Relaxed crystal structures

DyBi2O4Br (P4/mmm), relaxed in r2SCAN:
{"group": "P4/mmm", "cell": {"a": 3.876, "c": 9.256}, "sites": [["Dy", "1a", 0, 0, 0], ["Bi", "2h", 0.5, 0.5, 0.2677], ["O", "4i", 0, 0.5, 0.1485], ["Br", "1b", 0, 0, 0.5]]}

LaBi2O4I (P4/mmm), relaxed in r2SCAN:
{"group": "P4/mmm", "cell": {"a": 4.008, "c": 9.791}, "sites": [["La", "1a", 0, 0, 0], ["Bi", "2h", 0.5, 0.5, 0.2607], ["O", "4i", 0, 0.5, 0.1539], ["I", "1b", 0, 0, 0.5]]}

PrBi2O4Br (P4/mmm), relaxed in r2SCAN:
{"group": "P4/mmm", "cell": {"a": 3.96, "c": 9.371}, "sites": [["Pr", "1a", 0, 0, 0], ["Bi", "2h", 0.5, 0.5, 0.2731], ["O", "4i", 0, 0.5, 0.1592], ["Br", "1b", 0, 0, 0.5]]}

PbBiVO5 (C2/m), relaxed in r2SCAN:
{"group": "C2/m", "cell": {"a": 13.316, "b": 5.561, "c": 7.119, "beta": 112.45}, "sites": [["Pb", "4i", 0.1586, 0, 0.1203], ["Bi", "4i", 0.4877, 0, 0.7473], ["V", "4i", 0.1638, 0, 0.6534], ["O", "4g", 0, 0.2645, 0], ["O", "4i", 0.092, 0, 0.3977], ["O", "4i", 0.3003, 0, 0.7069], ["O", "8j", 0.1367, 0.2484, 0.7708]]}
